Relaxed structures: Fm-3m PbSe(100) on I4/mmm CaO2(001)

5 cells of PbSe(100) on 9 of CaO2(001), with [031] along [100]; the film is strained by +1.1% and +1.1% in the plane and −0.1% along its normal. The learned potential PET-MAD placed the film on the substrate, for up to three pairs of terminations. DFT then relaxed up to 6 Å on each side of the interface, with the rest of the substrate held and the rest of the film rigid, and the same atoms of each slab alone.

The interface (54 Ca, 108 O, 40 Pb and 40 Se atoms), relaxed in r2SCAN+rVV10:
242
Lattice="9.8194 0 0 0 9.8194 0 0 0 56" pbc="T T F"
O 3.271 3.264 6.839
O 6.544 3.264 6.839
O 9.817 3.264 6.839
O 3.271 6.537 6.839
O 6.544 6.537 6.839
O 9.817 6.537 6.839
O 3.271 9.81 6.839
O 6.544 9.81 6.839
O 9.817 9.81 6.839
Ca 1.634 1.629 7.662
Ca 4.907 1.629 7.662
Ca 8.18 1.629 7.662
Ca 1.634 4.902 7.662
Ca 4.907 4.902 7.662
Ca 8.18 4.902 7.662
Ca 1.634 8.175 7.662
Ca 4.907 8.175 7.662
Ca 8.18 8.175 7.662
O 0 3.267 8.348
O 3.273 3.267 8.348
O 6.546 3.267 8.348
O 0 6.54 8.348
O 3.273 6.54 8.348
O 6.546 6.54 8.348
O 0 9.813 8.348
O 3.273 9.813 8.348
O 6.546 9.813 8.348
O 1.622 1.641 10.201
O 4.895 1.641 10.201
O 8.168 1.641 10.201
O 1.622 4.914 10.201
O 4.895 4.914 10.201
O 8.168 4.914 10.201
O 1.622 8.188 10.201
O 4.895 8.188 10.201
O 8.168 8.188 10.201
Ca 3.264 0.001 10.963
Ca 6.537 0.001 10.963
Ca 9.81 0.001 10.963
Ca 3.264 3.274 10.963
Ca 6.537 3.274 10.963
Ca 9.81 3.274 10.963
Ca 3.264 6.547 10.963
Ca 6.537 6.547 10.963
Ca 9.81 6.547 10.963
O 1.637 1.637 11.698
O 4.91 1.637 11.698
O 8.183 1.637 11.698
O 1.637 4.91 11.698
O 4.91 4.91 11.698
O 8.183 4.91 11.698
O 1.637 8.183 11.698
O 4.91 8.183 11.698
O 8.183 8.183 11.698
O 0 0 13.512
O 3.273 0 13.512
O 6.546 0 13.512
O 0 3.273 13.512
O 3.273 3.273 13.512
O 6.546 3.273 13.512
O 0 6.546 13.512
O 3.273 6.546 13.512
O 6.546 6.546 13.512
Ca 1.637 1.637 14.264
Ca 4.91 1.637 14.264
Ca 8.183 1.637 14.264
Ca 1.637 4.91 14.264
Ca 4.91 4.91 14.264
Ca 8.183 4.91 14.264
Ca 1.637 8.183 14.264
Ca 4.91 8.183 14.264
Ca 8.183 8.183 14.264
O 0 0 15.015
O 3.273 0 15.015
O 6.546 0 15.015
O 0 3.273 15.015
O 3.273 3.273 15.015
O 6.546 3.273 15.015
O 0 6.546 15.015
O 3.273 6.546 15.015
O 6.546 6.546 15.015
O 1.637 1.637 16.829
O 4.91 1.637 16.829
O 8.183 1.637 16.829
O 1.637 4.91 16.829
O 4.91 4.91 16.829
O 8.183 4.91 16.829
O 1.637 8.183 16.829
O 4.91 8.183 16.829
O 8.183 8.183 16.829
Ca 0 0 17.581
Ca 3.273 0 17.581
Ca 6.546 0 17.581
Ca 0 3.273 17.581
Ca 3.273 3.273 17.581
Ca 6.546 3.273 17.581
Ca 0 6.546 17.581
Ca 3.273 6.546 17.581
Ca 6.546 6.546 17.581
O 1.637 1.637 18.332
O 4.91 1.637 18.332
O 8.183 1.637 18.332
O 1.637 4.91 18.332
O 4.91 4.91 18.332
O 8.183 4.91 18.332
O 1.637 8.183 18.332
O 4.91 8.183 18.332
O 8.183 8.183 18.332
O 0 0 20.146
O 3.273 0 20.146
O 6.546 0 20.146
O 0 3.273 20.146
O 3.273 3.273 20.146
O 6.546 3.273 20.146
O 0 6.546 20.146
O 3.273 6.546 20.146
O 6.546 6.546 20.146
Ca 1.652 1.626 20.903
Ca 4.929 1.607 20.893
Ca 8.189 1.61 20.894
Ca 1.648 4.893 20.873
Ca 4.918 4.891 20.903
Ca 8.21 4.887 20.909
Ca 1.647 8.154 20.91
Ca 4.931 8.17 20.887
Ca 8.191 8.168 20.892
O 0.038 3.235 21.639
O 3.308 3.237 21.637
O 6.577 3.217 21.634
O 0.031 6.501 21.64
O 3.301 6.512 21.638
O 6.587 6.516 21.633
O 0.014 9.781 21.633
O 3.313 9.774 21.635
O 6.572 9.778 21.642
O 1.682 1.624 23.414
O 8.183 4.88 23.439
O 4.897 4.954 23.402
O 1.601 8.158 23.428
O 4.912 1.621 23.526
O 8.188 1.659 23.519
O 4.956 8.202 23.525
O 8.181 8.217 23.526
O 1.619 4.904 23.571
Ca 0.01 0.011 24.056
Ca 6.533 3.274 24.077
Ca 6.564 6.536 24.067
Ca 3.27 9.796 24.093
Ca 0.013 3.249 24.242
Ca 3.29 3.275 24.188
Ca 3.274 6.556 24.198
Ca 9.802 6.537 24.273
Ca 6.552 9.812 24.518
O 1.655 1.622 24.925
O 4.936 4.899 24.913
O 8.187 4.875 24.949
O 1.635 8.19 24.938
O 4.89 1.641 25.034
O 8.211 1.628 25.026
O 4.889 8.14 25.031
O 8.195 8.14 25.031
O 1.676 4.912 25.089
Se 6.669 0.127 27.735
Pb 3.697 1.165 27.796
Se 0.758 2.138 27.777
Pb 7.65 3.064 27.792
Se 4.705 4.033 27.786
Pb 1.728 5.033 27.819
Se 8.686 6.055 27.766
Pb 5.597 7.024 27.79
Se 2.778 7.979 27.778
Pb 9.557 8.928 27.786
Pb 6.652 0.132 30.713
Se 3.726 1.119 30.704
Pb 0.762 2.11 30.694
Se 7.649 3.077 30.696
Pb 4.692 4.06 30.696
Pb 8.635 6.032 30.691
Se 5.688 7.016 30.697
Pb 2.734 7.988 30.692
Se 9.605 8.976 30.689
Se 1.758 5.047 30.75
Se 6.665 0.138 33.856
Pb 3.719 1.119 33.856
Se 0.773 2.101 33.856
Pb 7.647 3.083 33.856
Se 4.701 4.065 33.856
Pb 1.755 5.047 33.856
Se 8.629 6.029 33.856
Pb 5.683 7.011 33.856
Se 2.737 7.993 33.856
Pb 9.611 8.975 33.856
Pb 6.665 0.138 36.927
Se 3.719 1.119 36.927
Pb 0.773 2.101 36.927
Se 7.647 3.083 36.927
Pb 4.701 4.065 36.927
Se 1.755 5.047 36.927
Pb 8.629 6.029 36.927
Se 5.683 7.011 36.927
Pb 2.737 7.993 36.927
Se 9.611 8.975 36.927
Se 6.665 0.138 39.997
Pb 3.719 1.119 39.997
Se 0.773 2.101 39.997
Pb 7.647 3.083 39.997
Se 4.701 4.065 39.997
Pb 1.755 5.047 39.997
Se 8.629 6.029 39.997
Pb 5.683 7.011 39.997
Se 2.737 7.993 39.997
Pb 9.611 8.975 39.997
Pb 6.665 0.138 43.067
Se 3.719 1.119 43.067
Pb 0.773 2.101 43.067
Se 7.647 3.083 43.067
Pb 4.701 4.065 43.067
Se 1.755 5.047 43.067
Pb 8.629 6.029 43.067
Se 5.683 7.011 43.067
Pb 2.737 7.993 43.067
Se 9.611 8.975 43.067
Se 6.67 0.128 46.263
Pb 3.724 1.11 46.283
Se 0.779 2.092 46.263
Pb 7.651 3.074 46.283
Se 4.707 4.056 46.263
Pb 1.76 5.038 46.283
Se 8.634 6.02 46.263
Pb 5.688 7.002 46.283
Se 2.743 7.984 46.263
Pb 9.615 8.966 46.283
Pb 6.66 0.131 49.128
Pb 0.768 2.095 49.128
Pb 4.696 4.059 49.128
Pb 8.624 6.022 49.128
Pb 2.732 7.986 49.128
Se 3.73 1.111 49.167
Se 7.657 3.075 49.167
Se 1.766 5.039 49.167
Se 5.694 7.003 49.167
Se 9.621 8.967 49.167

The strained slab of Fm-3m PbSe(100) alone (40 Pb and 40 Se atoms), relaxed in r2SCAN+rVV10:
80
Lattice="9.8194 0 0 0 9.8194 0 0 0 34.56" pbc="T T F"
Se 6.684 0.177 6.568
Pb 3.682 1.067 6.635
Se 0.792 2.14 6.568
Pb 7.608 3.03 6.634
Se 4.72 4.106 6.568
Pb 1.716 4.994 6.634
Se 8.647 6.069 6.567
Pb 5.646 6.958 6.634
Se 2.756 8.034 6.568
Pb 9.573 8.921 6.635
Pb 6.659 0.137 9.487
Se 3.724 1.137 9.518
Pb 0.767 2.1 9.488
Se 7.652 3.101 9.517
Pb 4.694 4.064 9.488
Se 1.76 5.065 9.518
Pb 8.622 6.029 9.487
Se 5.687 7.029 9.518
Pb 2.731 7.992 9.488
Se 9.616 8.993 9.519
Se 6.658 0.145 12.677
Pb 3.712 1.127 12.677
Se 0.766 2.109 12.677
Pb 7.64 3.091 12.677
Se 4.694 4.072 12.677
Pb 1.748 5.054 12.677
Se 8.622 6.036 12.677
Pb 5.676 7.018 12.677
Se 2.73 8 12.677
Pb 9.604 8.982 12.677
Pb 6.658 0.145 15.747
Se 3.712 1.127 15.747
Pb 0.766 2.109 15.747
Se 7.64 3.091 15.747
Pb 4.694 4.072 15.747
Se 1.748 5.054 15.747
Pb 8.622 6.036 15.747
Se 5.676 7.018 15.747
Pb 2.73 8 15.747
Se 9.604 8.982 15.747
Se 6.658 0.145 18.818
Pb 3.712 1.127 18.818
Se 0.766 2.109 18.818
Pb 7.64 3.091 18.818
Se 4.694 4.072 18.818
Pb 1.748 5.054 18.818
Se 8.622 6.036 18.818
Pb 5.676 7.018 18.818
Se 2.73 8 18.818
Pb 9.604 8.982 18.818
Pb 6.658 0.145 21.888
Se 3.712 1.127 21.888
Pb 0.766 2.109 21.888
Se 7.64 3.091 21.888
Pb 4.694 4.072 21.888
Se 1.748 5.054 21.888
Pb 8.622 6.036 21.888
Se 5.676 7.018 21.888
Pb 2.73 8 21.888
Se 9.604 8.982 21.888
Se 6.664 0.135 25.083
Pb 3.717 1.117 25.104
Se 0.772 2.099 25.083
Pb 7.644 3.081 25.104
Se 4.7 4.063 25.083
Pb 1.753 5.045 25.104
Se 8.627 6.027 25.083
Pb 5.681 7.009 25.104
Se 2.736 7.991 25.083
Pb 9.608 8.973 25.104
Pb 6.653 0.138 27.949
Pb 0.761 2.102 27.949
Pb 4.689 4.066 27.949
Pb 8.617 6.03 27.949
Pb 2.725 7.993 27.949
Se 3.723 1.118 27.987
Se 7.651 3.082 27.987
Se 1.759 5.046 27.987
Se 5.687 7.01 27.987
Se 9.614 8.974 27.987
